Relaxed structures from a DFT study of Cu on Ga's site at the As core of the 30° Shockley partial in GaAs (F-43m)

They can include metastable forms and reference structures, such as a clean host or a free molecule. Learned potentials proposed many of the starting structures, and made any amorphous part.

The defect in the dipole's cell (As288CuGa287, charge +2), relaxed in r2SCAN:
576
Lattice="21.4436 -19.6645 0.9696 20.3312 19.6645 -0.8532 0 0 16.0337" pbc="T T T"
As 12.492 9.406 -0.358
Ga 28.723 10.227 -0.292
As 17.194 6.135 -0.184
As 24.152 6.121 -0.154
Ga 19.514 6.939 -0.154
Ga 26.458 6.937 -0.207
As 19.484 9.393 -0.169
As 26.427 9.389 -0.215
Ga 14.825 10.213 -0.235
Ga 21.8 10.201 -0.165
As 14.851 12.677 -0.209
Ga 24.105 13.464 -0.16
As 21.914 2.85 -0.071
Ga 17.259 3.682 -0.117
Ga 24.22 3.669 -0.097
As 21.797 12.654 -0.13
Ga 17.181 13.486 -0.14
As 17.248 15.945 -0.05
As 24.12 15.911 -0.082
Ga 22.025 0.397 0.047
Ga 19.579 16.776 -0.027
As 12.95 -0.445 0.128
Ga 15.201 0.419 0.052
Ga 26.862 -2.863 0.241
Ga 12.977 -2.904 0.276
As 29.294 -6.944 0.407
As 31.639 -3.59 0.397
Ga 10.719 -6.278 0.469
Ga 31.62 -6.074 0.498
As 10.74 -3.862 0.472
As 8.389 -7.003 0.584
Ga 6.081 -2.931 0.666
Ga 33.991 -2.812 0.857
As 6.218 -0.51 0.912
Ga 3.976 0.406 1.02
As 41.222 -0.426 1.106
Ga 38.935 0.415 1.166
As 4.251 2.855 1.229
As 34.162 -0.368 1.291
Ga 6.633 3.589 1.353
As 6.661 6.083 1.413
Ga 34.489 3.751 1.505
As 34.53 6.193 1.541
Ga 8.989 6.918 1.573
Ga 11.327 10.249 1.621
As 9.482 -0.515 1.659
As 11.43 2.827 1.701
As 32.193 2.992 1.677
As 13.691 6.137 1.724
Ga 29.909 7 1.672
As 29.892 9.44 1.691
Ga 13.741 3.681 1.801
As 27.624 6.135 1.79
Ga 16.016 6.947 1.805
As 15.999 9.405 1.783
As 22.96 9.389 1.836
Ga 18.322 10.212 1.832
Ga 25.27 10.202 1.798
As 25.262 12.654 1.827
As 18.432 2.859 1.911
As 25.384 2.853 1.912
Ga 20.745 3.67 1.921
Ga 27.681 3.678 1.851
As 20.68 6.124 1.859
Ga 22.992 6.935 1.85
As 18.335 12.671 1.868
Ga 20.653 13.485 1.884
As 23.219 -0.422 2.05
As 30.042 -0.413 1.955
Ga 11.703 0.4 2.045
Ga 25.52 0.4 2.011
As 20.703 15.942 1.971
Ga 23.017 16.773 1.953
As 16.269 -0.41 2.109
Ga 18.57 0.409 2.069
As 18.734 -16.786 2.213
Ga 21.05 -15.959 2.181
As 21.043 -3.685 2.191
Ga 16.403 -2.864 2.213
Ga 23.358 -2.875 2.195
As 21.114 -13.504 2.26
Ga 16.502 -12.665 2.315
Ga 23.438 -12.691 2.275
As 16.506 -10.215 2.337
As 23.456 -10.233 2.299
Ga 18.816 -9.403 2.295
Ga 25.783 -9.426 2.345
As 18.791 -6.95 2.275
As 25.771 -6.966 2.313
Ga 14.154 -6.148 2.346
Ga 21.105 -6.139 2.261
As 14.108 -3.694 2.296
As 28.051 -3.685 2.288
Ga 30.37 -2.827 2.325
Ga 28.095 -6.142 2.384
Ga 9.512 -2.91 2.372
Ga 32.166 0.651 2.386
As 30.45 -10.266 2.492
Ga 11.875 -9.43 2.463
As 11.858 -6.986 2.486
As 32.79 -6.937 2.537
Ga 7.23 -6.19 2.601
As 7.236 -3.744 2.646
Cu 7.501 0.409 2.719
Ga 35.129 -6.152 2.753
As 35.186 -3.69 2.843
Ga 37.54 -2.89 2.93
As 2.827 -0.43 2.993
Ga 0.549 0.422 3.039
As 37.788 -0.435 3.152
Ga 35.504 0.367 3.258
As 7.859 2.7 3.366
As 35.618 2.857 3.465
Ga 10.159 3.591 3.633
As 10.176 6.079 3.606
Ga 33.38 6.995 3.562
Ga 31.085 3.846 3.69
As 31.053 6.262 3.681
Ga 12.498 6.935 3.705
As 12.495 9.411 3.653
Ga 28.734 10.232 3.712
As 14.925 2.861 3.848
As 28.844 2.858 3.843
As 17.189 6.129 3.826
Ga 26.466 6.949 3.798
As 19.488 9.397 3.839
As 26.432 9.401 3.792
Ga 14.825 10.222 3.775
Ga 21.806 10.212 3.843
As 14.843 12.687 3.803
Ga 24.128 13.493 3.844
As 21.919 2.853 3.935
Ga 17.251 3.672 3.896
Ga 24.222 3.67 3.91
As 24.16 6.125 3.852
Ga 19.511 6.939 3.856
As 21.814 12.671 3.876
Ga 17.173 13.489 3.874
As 24.182 15.955 3.922
Ga 22.06 0.4 4.044
Ga 28.913 0.376 3.98
As 17.23 15.948 3.971
Ga 19.557 16.776 3.987
As 19.763 -0.416 4.062
As 26.628 -0.426 4.058
Ga 15.035 0.414 4.076
As 22.192 -16.783 4.181
Ga 17.579 -15.96 4.23
Ga 24.532 -15.968 4.199
As 17.575 -3.686 4.213
As 24.533 -3.696 4.223
Ga 19.878 -2.87 4.185
As 12.704 -0.425 4.167
As 17.645 -13.502 4.305
As 24.595 -13.509 4.281
Ga 19.957 -12.682 4.269
Ga 26.931 -12.703 4.35
As 19.971 -10.225 4.297
Ga 22.289 -9.413 4.297
As 15.327 -6.958 4.335
As 22.269 -6.958 4.275
Ga 24.591 -6.152 4.301
Ga 17.632 -6.139 4.279
Ga 12.923 -2.871 4.284
Ga 26.85 -2.872 4.257
As 13.051 -10.233 4.435
As 26.957 -10.236 4.362
Ga 15.352 -9.407 4.351
As 29.298 -6.938 4.414
As 31.657 -3.586 4.402
Ga 29.288 -9.414 4.468
Ga 10.661 -6.113 4.466
Ga 31.627 -6.072 4.504
As 10.61 -3.628 4.457
As 8.38 -6.981 4.591
Ga 6.153 -2.83 4.672
As 6.396 -0.347 4.718
Ga 34.034 -2.847 4.852
Ga 32.249 0.648 4.87
Ga 4.082 0.412 4.972
As 41.151 -0.423 5.133
Ga 38.864 0.418 5.21
As 4.263 2.875 5.223
As 34.376 -0.432 5.286
Ga 6.635 3.664 5.27
As 6.657 6.132 5.387
Ga 34.51 3.756 5.482
As 34.539 6.196 5.548
As 32.229 2.975 5.642
Ga 8.994 6.929 5.568
Ga 11.328 10.255 5.629
As 11.394 2.798 5.723
As 13.68 6.119 5.739
Ga 29.904 7.008 5.709
As 29.89 9.448 5.707
Ga 13.726 3.655 5.823
Ga 27.674 3.682 5.83
As 27.62 6.139 5.798
Ga 16.009 6.938 5.814
As 15.996 9.399 5.788
As 22.96 9.391 5.844
Ga 18.322 10.208 5.839
Ga 25.269 10.203 5.806
As 25.254 12.656 5.838
As 18.438 2.859 5.917
As 25.378 2.853 5.921
Ga 20.75 3.67 5.928
As 20.682 6.125 5.866
Ga 22.994 6.936 5.855
As 18.339 12.668 5.872
Ga 20.658 13.487 5.887
Ga 23.027 16.784 5.941
As 16.291 -0.416 6.049
As 30.24 -0.356 5.95
Ga 18.586 0.408 6.038
Ga 25.484 0.398 6.049
As 20.712 15.945 5.968
As 23.193 -0.425 6.076
As 18.718 -16.784 6.225
Ga 21.036 -15.953 6.19
As 21.04 -3.687 6.205
Ga 16.403 -2.869 6.203
Ga 23.353 -2.877 6.207
As 21.108 -13.499 6.269
Ga 16.508 -12.663 6.321
Ga 23.432 -12.681 6.28
As 16.508 -10.213 6.349
As 23.456 -10.224 6.306
Ga 18.818 -9.403 6.306
As 18.79 -6.95 6.288
As 25.779 -6.955 6.32
Ga 14.158 -6.154 6.338
Ga 21.103 -6.141 6.273
As 14.109 -3.702 6.268
As 28.075 -3.664 6.292
Ga 30.399 -2.79 6.323
Ga 11.616 0.392 6.251
Ga 11.875 -9.431 6.434
Ga 25.784 -9.416 6.354
As 11.858 -6.987 6.419
Ga 28.106 -6.127 6.391
As 30.453 -10.258 6.498
As 32.787 -6.932 6.549
Ga 7.216 -6.181 6.606
Ga 9.52 -2.986 6.594
As 7.211 -3.728 6.674
Ga 35.125 -6.149 6.774
As 35.171 -3.686 6.879
As 2.851 -0.416 6.934
Ga 7.314 0.446 6.893
Ga 37.52 -2.877 6.952
Ga 0.571 0.427 7.003
As 9.497 -0.596 7.223
As 37.704 -0.416 7.209
Ga 35.406 0.443 7.346
As 7.762 2.85 7.324
As 35.599 2.903 7.485
Ga 10.15 3.602 7.641
As 10.158 6.083 7.615
Ga 33.374 6.999 7.567
Ga 31.088 3.729 7.677
As 31.073 6.183 7.678
Ga 12.488 6.934 7.713
As 12.494 9.409 7.66
Ga 28.719 10.237 7.716
As 28.817 2.883 7.842
As 17.196 6.136 7.833
Ga 26.458 6.938 7.809
As 19.487 9.397 7.848
As 26.426 9.392 7.8
Ga 14.826 10.215 7.782
As 14.852 12.679 7.809
Ga 28.999 0.436 7.916
As 14.951 2.856 7.856
As 21.915 2.85 7.946
Ga 17.262 3.682 7.902
Ga 24.221 3.669 7.92
As 24.153 6.123 7.862
Ga 19.515 6.942 7.864
Ga 21.803 10.208 7.852
As 21.803 12.664 7.886
Ga 17.182 13.487 7.877
Ga 24.112 13.482 7.857
As 24.134 15.936 7.931
As 26.7 -0.414 8.035
As 17.248 15.947 7.967
Ga 19.577 16.779 7.99
As 12.96 -0.452 8.139
As 19.722 -0.415 8.078
Ga 15.208 0.415 8.063
Ga 22.026 0.396 8.062
As 22.195 -16.779 8.179
Ga 17.578 -15.955 8.247
Ga 24.529 -15.952 8.188
As 17.558 -3.682 8.221
As 24.543 -3.689 8.229
Ga 19.865 -2.868 8.194
As 17.643 -13.498 8.317
As 24.593 -13.498 8.283
Ga 19.956 -12.68 8.281
As 19.973 -10.224 8.307
Ga 22.292 -9.412 8.307
As 15.312 -6.955 8.345
As 22.275 -6.955 8.284
Ga 17.621 -6.137 8.289
Ga 24.597 -6.146 8.309
Ga 12.982 -2.912 8.289
Ga 26.862 -2.863 8.258
Ga 26.93 -12.702 8.352
As 13.03 -10.215 8.441
As 26.957 -10.236 8.369
Ga 15.341 -9.407 8.359
As 29.295 -6.939 8.424
As 31.64 -3.587 8.414
Ga 29.287 -9.414 8.476
Ga 10.725 -6.294 8.47
Ga 31.621 -6.071 8.516
As 10.748 -3.885 8.467
As 8.384 -6.988 8.588
Ga 6.094 -2.886 8.712
Ga 33.993 -2.81 8.876
As 6.134 -0.416 8.857
Ga 3.898 0.446 8.995
As 41.215 -0.421 9.125
Ga 38.929 0.415 9.188
As 4.22 2.887 9.233
As 34.166 -0.367 9.311
Ga 6.585 3.685 9.309
As 6.64 6.142 9.407
Ga 34.49 3.752 9.523
As 34.53 6.195 9.558
Ga 8.986 6.928 9.584
Ga 11.327 10.252 9.638
As 11.429 2.813 9.705
As 32.194 2.993 9.694
As 13.689 6.133 9.741
Ga 29.908 7 9.684
As 29.891 9.441 9.699
As 9.571 -0.611 9.756
Ga 13.744 3.675 9.818
As 27.624 6.134 9.805
Ga 16.015 6.945 9.822
As 15.999 9.404 9.799
Ga 18.322 10.213 9.849
Ga 25.27 10.203 9.814
As 25.261 12.654 9.841
As 18.435 2.858 9.929
As 25.385 2.852 9.928
Ga 20.747 3.67 9.938
Ga 27.682 3.678 9.867
As 20.68 6.124 9.876
Ga 22.992 6.936 9.867
As 22.96 9.39 9.853
As 18.336 12.672 9.885
Ga 20.656 13.487 9.901
As 30.044 -0.412 9.972
Ga 25.519 0.398 10.028
As 20.706 15.944 9.987
Ga 23.022 16.775 9.965
As 16.277 -0.413 10.122
As 23.218 -0.424 10.066
Ga 11.758 0.397 10.073
Ga 18.575 0.407 10.083
As 18.731 -16.785 10.231
Ga 21.045 -15.954 10.196
As 21.043 -3.686 10.208
Ga 16.407 -2.867 10.227
Ga 23.357 -2.877 10.213
As 21.111 -13.5 10.278
Ga 16.503 -12.665 10.333
Ga 23.434 -12.685 10.292
As 23.455 -10.229 10.317
Ga 18.816 -9.404 10.313
As 18.79 -6.951 10.292
As 25.771 -6.963 10.331
Ga 21.105 -6.141 10.279
As 14.114 -3.701 10.309
As 28.052 -3.683 10.305
Ga 30.371 -2.826 10.342
As 16.505 -10.215 10.354
Ga 25.781 -9.421 10.363
Ga 14.156 -6.155 10.36
Ga 28.095 -6.14 10.402
Ga 9.55 -3 10.399
Ga 32.168 0.652 10.404
As 30.45 -10.259 10.508
Ga 11.877 -9.437 10.475
As 11.861 -6.995 10.495
As 32.791 -6.934 10.555
Ga 7.231 -6.195 10.615
As 7.245 -3.751 10.66
Ga 35.131 -6.151 10.771
Ga 7.487 0.418 10.753
As 35.188 -3.689 10.861
Ga 37.542 -2.889 10.949
As 2.826 -0.426 11.001
Ga 0.547 0.423 11.06
As 37.793 -0.435 11.177
Ga 35.507 0.368 11.28
As 7.799 2.823 11.3
As 35.619 2.859 11.483
Ga 10.174 3.585 11.636
As 10.165 6.071 11.619
Ga 33.379 6.997 11.58
Ga 31.085 3.848 11.705
As 31.052 6.265 11.696
Ga 12.492 6.93 11.72
As 12.493 9.406 11.668
Ga 28.736 10.223 11.725
As 17.189 6.127 11.842
Ga 26.465 6.947 11.815
As 26.432 9.397 11.807
Ga 14.823 10.219 11.791
As 14.844 12.686 11.82
As 14.928 2.857 11.864
As 28.844 2.859 11.86
Ga 17.252 3.671 11.913
Ga 24.222 3.668 11.927
As 24.16 6.123 11.869
Ga 19.51 6.937 11.873
As 19.487 9.395 11.855
Ga 21.804 10.208 11.861
As 21.813 12.666 11.893
Ga 17.175 13.488 11.891
Ga 24.127 13.482 11.863
As 24.178 15.94 11.935
Ga 28.913 0.376 11.997
As 21.919 2.851 11.952
As 17.233 15.948 11.988
Ga 19.562 16.776 12.004
As 19.763 -0.417 12.081
As 26.627 -0.426 12.075
Ga 15.057 0.411 12.095
Ga 22.06 0.399 12.061
As 22.186 -16.781 12.197
Ga 24.519 -15.954 12.214
As 17.575 -3.687 12.231
As 24.533 -3.698 12.241
Ga 19.879 -2.87 12.203
As 12.737 -0.435 12.189
Ga 17.581 -15.961 12.25
As 17.645 -13.502 12.324
As 24.59 -13.5 12.301
Ga 19.958 -12.683 12.291
As 19.971 -10.226 12.316
Ga 22.29 -9.415 12.318
As 22.269 -6.959 12.294
Ga 24.592 -6.155 12.322
Ga 17.631 -6.14 12.297
Ga 12.939 -2.884 12.302
Ga 26.85 -2.872 12.275
Ga 26.924 -12.693 12.372
As 26.956 -10.231 12.383
Ga 15.35 -9.407 12.368
As 15.325 -6.958 12.354
As 29.299 -6.937 12.431
As 31.657 -3.586 12.419
As 13.048 -10.231 12.455
Ga 29.288 -9.412 12.486
Ga 10.672 -6.142 12.487
Ga 31.627 -6.07 12.521
As 10.636 -3.668 12.485
As 8.385 -6.997 12.6
Ga 6.163 -2.902 12.713
As 6.402 -0.444 12.822
Ga 34.034 -2.847 12.87
Ga 32.248 0.649 12.888
Ga 4.091 0.412 12.961
As 41.17 -0.425 13.162
Ga 38.877 0.416 13.235
As 4.255 2.866 13.232
As 34.375 -0.432 13.304
Ga 6.609 3.659 13.313
As 6.655 6.123 13.405
Ga 34.509 3.757 13.5
As 34.538 6.197 13.567
Ga 8.992 6.924 13.588
Ga 11.326 10.252 13.646
As 11.389 2.794 13.736
As 32.228 2.976 13.66
Ga 29.904 7.008 13.726
As 29.89 9.445 13.726
Ga 13.723 3.654 13.835
Ga 27.673 3.683 13.847
As 13.678 6.118 13.754
As 27.619 6.138 13.815
Ga 16.007 6.936 13.83
As 15.995 9.398 13.805
Ga 25.267 10.194 13.823
As 18.438 2.858 13.934
As 25.378 2.852 13.938
Ga 20.75 3.669 13.945
As 20.681 6.122 13.883
Ga 22.993 6.932 13.872
As 22.958 9.385 13.861
Ga 18.321 10.207 13.856
As 25.254 12.642 13.856
As 18.339 12.667 13.889
Ga 20.659 13.484 13.904
As 30.239 -0.356 13.968
As 20.716 15.943 13.986
Ga 23.035 16.774 13.957
As 16.294 -0.416 14.076
As 23.193 -0.426 14.093
Ga 18.589 0.407 14.059
Ga 25.484 0.398 14.066
As 18.722 -16.785 14.246
Ga 21.042 -15.958 14.213
As 21.04 -3.687 14.223
Ga 16.407 -2.869 14.224
Ga 23.353 -2.878 14.225
As 21.11 -13.502 14.291
Ga 16.508 -12.662 14.339
Ga 23.435 -12.686 14.307
As 23.458 -10.229 14.328
Ga 18.817 -9.403 14.324
As 25.781 -6.961 14.343
As 18.789 -6.95 14.306
Ga 21.103 -6.141 14.291
As 14.113 -3.702 14.294
As 28.075 -3.665 14.31
Ga 30.399 -2.79 14.34
Ga 11.633 0.388 14.251
As 16.506 -10.212 14.367
Ga 25.787 -9.424 14.38
Ga 14.158 -6.155 14.359
Ga 28.106 -6.129 14.409
As 30.452 -10.264 14.514
Ga 11.874 -9.431 14.459
As 11.858 -6.987 14.452
As 32.787 -6.935 14.565
Ga 7.228 -6.224 14.629
Ga 9.525 -3.017 14.604
As 7.227 -3.792 14.695
Ga 35.124 -6.15 14.79
As 35.172 -3.688 14.896
Ga 37.521 -2.879 14.969
As 2.914 -0.43 14.96
Ga 0.611 0.416 15.035
Ga 7.347 0.402 14.971
As 9.529 -0.623 15.179
As 37.705 -0.418 15.227
As 7.767 2.821 15.339
Ga 35.407 0.443 15.362
As 35.6 2.903 15.502
As 10.156 6.075 15.631
Ga 33.373 7 15.586
Ga 10.153 3.592 15.667
Ga 31.086 3.731 15.695
As 31.072 6.184 15.697
Ga 12.486 6.931 15.729
Ga 28.998 0.437 15.932
As 14.947 2.859 15.871
As 28.816 2.883 15.86
As 19.721 -0.415 16.099
As 26.699 -0.414 16.053
As 22.207 -16.789 16.201
Ga 24.545 -15.975 16.222
As 17.558 -3.681 16.243
As 24.543 -3.689 16.246
Ga 19.865 -2.868 16.213
Ga 17.579 -15.956 16.265
As 17.643 -13.498 16.334
As 24.601 -13.517 16.307
Ga 19.957 -12.681 16.3
As 19.974 -10.225 16.324
Ga 22.292 -9.412 16.326
As 22.275 -6.956 16.301
Ga 17.62 -6.136 16.307
Ga 24.597 -6.146 16.326
Ga 26.944 -12.735 16.389
As 26.962 -10.259 16.396
Ga 15.339 -9.406 16.378
As 15.312 -6.953 16.366
As 13.029 -10.214 16.463
Ga 29.287 -9.421 16.494
